Relaxed surfaces of RbHf2Zr2N5 (R-3m)

Miller indices refer to the conventional cell with roughly a = 3.3 Å, c = 43.5 Å. A slab's termination, or an adsorbate's site, needn't be the most stable one. Unless it was free, the lattice is the bulk crystal's, which may come from another functional.

A (0001) slab (4 Hf, 10 N, 2 Rb and 4 Zr atoms), relaxed in r2SCAN+rVV10:
20
Lattice="3.2531 0 0 0 5.6345 0 0 0 30.4926" pbc="T T F"
Rb 0 0.077 8.056
N 1.627 4.72 10.23
N 0 1.852 10.276
Hf 0 3.742 11.119
Hf 1.627 0.949 11.199
N 1.627 2.826 12.613
N 0 5.624 12.636
Zr 0 1.883 13.967
Zr 1.627 4.691 13.953
N 1.627 0.939 15.246
N 0 3.756 15.246
Zr 1.627 2.822 16.54
Zr 0 5.63 16.526
N 0 1.889 17.856
N 1.627 4.686 17.88
Hf 1.627 0.93 19.293
Hf 0 3.77 19.374
N 0 0.027 20.216
N 1.627 2.793 20.263
Rb 0 1.801 22.436

A (1 0 -1 10) slab (10 Hf, 25 N, 5 Rb and 10 Zr atoms), relaxed in r2SCAN+rVV10:
50
Lattice="3.2531 0 0 0 17.3531 0 0 0 26.2672" pbc="T T F"
Rb 1.627 6.648 7.748
N 0 9.234 7.991
Hf 1.627 10.42 8.283
N 0 12.276 8.379
N 0 15.334 8.423
Zr 1.627 13.77 8.521
N 0 1.193 8.555
Zr 1.627 16.928 8.681
Hf 1.627 2.799 8.761
N 0 4.144 8.757
N 1.627 10.612 10.358
Rb 0 8.15 10.616
Hf 0 11.909 10.649
N 1.627 13.628 10.656
Zr 0 15.316 10.775
N 1.627 16.869 10.839
Zr 0 1.062 10.9
N 1.627 2.77 10.856
Hf 0 4.53 10.859
N 1.627 5.803 11.121
N 0 12.162 12.744
Hf 1.627 13.47 13.021
N 0 1.054 13.134
Rb 1.627 9.73 13.134
N 0 15.147 13.112
Zr 1.627 16.795 13.059
Zr 1.627 2.665 13.209
N 0 4.314 13.155
Hf 1.627 5.99 13.246
N 0 7.298 13.524
N 1.627 13.657 15.146
Zr 0 1.045 15.368
N 1.627 2.591 15.428
Hf 0 14.93 15.408
N 1.627 16.69 15.411
Zr 0 4.144 15.492
N 1.627 5.832 15.611
Hf 0 7.551 15.618
Rb 0 11.31 15.651
N 1.627 8.849 15.909
N 0 15.316 17.51
Hf 1.627 16.661 17.506
Zr 1.627 2.532 17.586
N 0 0.914 17.712
Zr 1.627 5.69 17.747
N 0 4.127 17.844
N 0 7.185 17.888
Hf 1.627 9.041 17.984
N 0 10.227 18.276
Rb 1.627 12.812 18.519

A (10-17) slab (8 Hf, 20 N, 4 Rb and 8 Zr atoms), relaxed in r2SCAN+rVV10 with the first 15 atoms held:
40
Lattice="3.2531 0 0 -1.6265 16.0049 0 0 0 26.337" pbc="T T F"
N 1.627 0.772 11.257
Zr 0 2.411 11.549
N 1.627 3.952 11.884
Zr 0 5.494 12.22
N 1.627 7.133 12.512
Hf 0 8.8 12.79
N 1.627 15 13.087
N 1.627 10.067 13.25
Rb 0 12.533 13.169
Hf 1.627 0.262 13.547
N 0 1.929 13.825
Zr 1.627 3.568 14.117
N 0 5.11 14.453
Zr 1.627 6.651 14.788
N 0 8.29 15.08
Rb 0 11.478 6.08
N 1.627 13.065 7.701
Hf 0 14.115 8.384
N 1.627 15.819 8.793
Zr 1.627 1.279 9.156
N 0 2.84 9.245
Zr 1.627 4.323 9.76
N 0 5.946 9.982
Rb 1.627 11.22 10.111
Hf 1.627 7.513 10.409
N 0 13.838 10.445
N 0 8.8 10.659
Hf 1.627 15.068 10.984
Hf 1.627 10.051 15.374
N 1.627 0.285 15.674
Hf 0 1.563 15.908
N 0 11.242 15.852
N 1.627 3.121 16.376
Rb 1.627 13.888 16.444
Zr 0 4.732 16.576
N 1.627 6.214 17.064
Zr 0 7.831 17.18
N 1.627 9.199 17.523
Hf 0 11.027 17.979
N 1.627 12.029 18.463

A (10-17) slab (16 Hf, 40 N, 8 Rb and 16 Zr atoms), relaxed in r2SCAN+rVV10:
80
Lattice="6.5062 0 0 -1.6265 16.0049 0 0 0 26.1747" pbc="T T F"
N 1.626 4.273 8.12
Zr 0.058 5.589 8.421
Zr 3.195 5.589 8.421
N 1.626 7.174 8.618
Rb 0.001 12.564 8.577
Rb 3.252 12.574 8.573
N 4.88 7.186 8.657
Hf -0.01 8.706 9.092
Hf 3.263 8.707 9.091
N 1.627 15.018 9.213
N 4.88 15.017 9.214
N 1.626 10.037 9.31
N 4.88 10.048 9.298
Hf 1.627 0.142 9.64
Hf 4.88 0.148 9.65
N -0.017 1.964 9.987
N 3.27 1.964 9.987
Zr 1.627 3.41 10.033
Zr 4.88 3.389 10.215
N 0.005 5.041 10.507
N 3.248 5.041 10.507
Zr 1.626 6.635 10.906
Zr 4.88 6.64 10.892
N -0.005 8.325 11.149
N 3.258 8.325 11.149
Hf 1.627 10.046 11.421
Hf 4.879 10.055 11.425
N 1.627 0.11 11.724
N 4.88 0.11 11.734
Rb 1.627 13.651 11.707
Rb 4.879 13.657 11.708
N 0.001 11.253 11.882
N 3.252 11.253 11.882
Hf 0.006 1.353 12.176
Hf 3.247 1.353 12.175
N 1.626 3.075 12.467
N 4.88 3.079 12.451
Zr 0.014 4.693 12.737
Zr 3.239 4.693 12.737
N 1.626 6.278 13.109
N 4.88 6.255 13.066
Zr -0.014 7.84 13.437
Zr 3.267 7.84 13.438
N 1.626 9.454 13.723
N 4.88 9.458 13.708
Hf -0.006 11.18 13.999
Hf 3.259 11.181 13.999
N -0.001 1.281 14.293
N 3.254 1.281 14.293
N 1.626 12.424 14.441
N 4.88 12.423 14.451
Rb 0 14.882 14.466
Rb 3.253 14.887 14.468
Hf 1.627 2.479 14.749
Hf 4.88 2.488 14.754
N 0.005 4.208 15.025
N 3.249 4.208 15.026
Zr 1.627 5.894 15.282
Zr 4.88 5.898 15.269
N -0.005 7.493 15.668
N 3.258 7.493 15.668
Zr 1.627 9.144 15.96
Zr 4.88 9.124 16.142
N 0.017 10.569 16.188
N 3.237 10.569 16.187
Hf 1.626 12.385 16.524
Hf 4.879 12.392 16.534
N 1.626 2.486 16.877
N 4.88 2.497 16.864
N 0 13.522 16.96
N 3.253 13.521 16.962
Hf 0.01 3.827 17.083
Hf 3.243 3.826 17.083
N 1.627 5.348 17.517
N 4.88 5.36 17.556
Rb 1.628 15.964 17.602
Rb 4.879 15.975 17.598
Zr -0.058 6.944 17.754
Zr 3.311 6.944 17.754
N 4.88 8.261 18.054
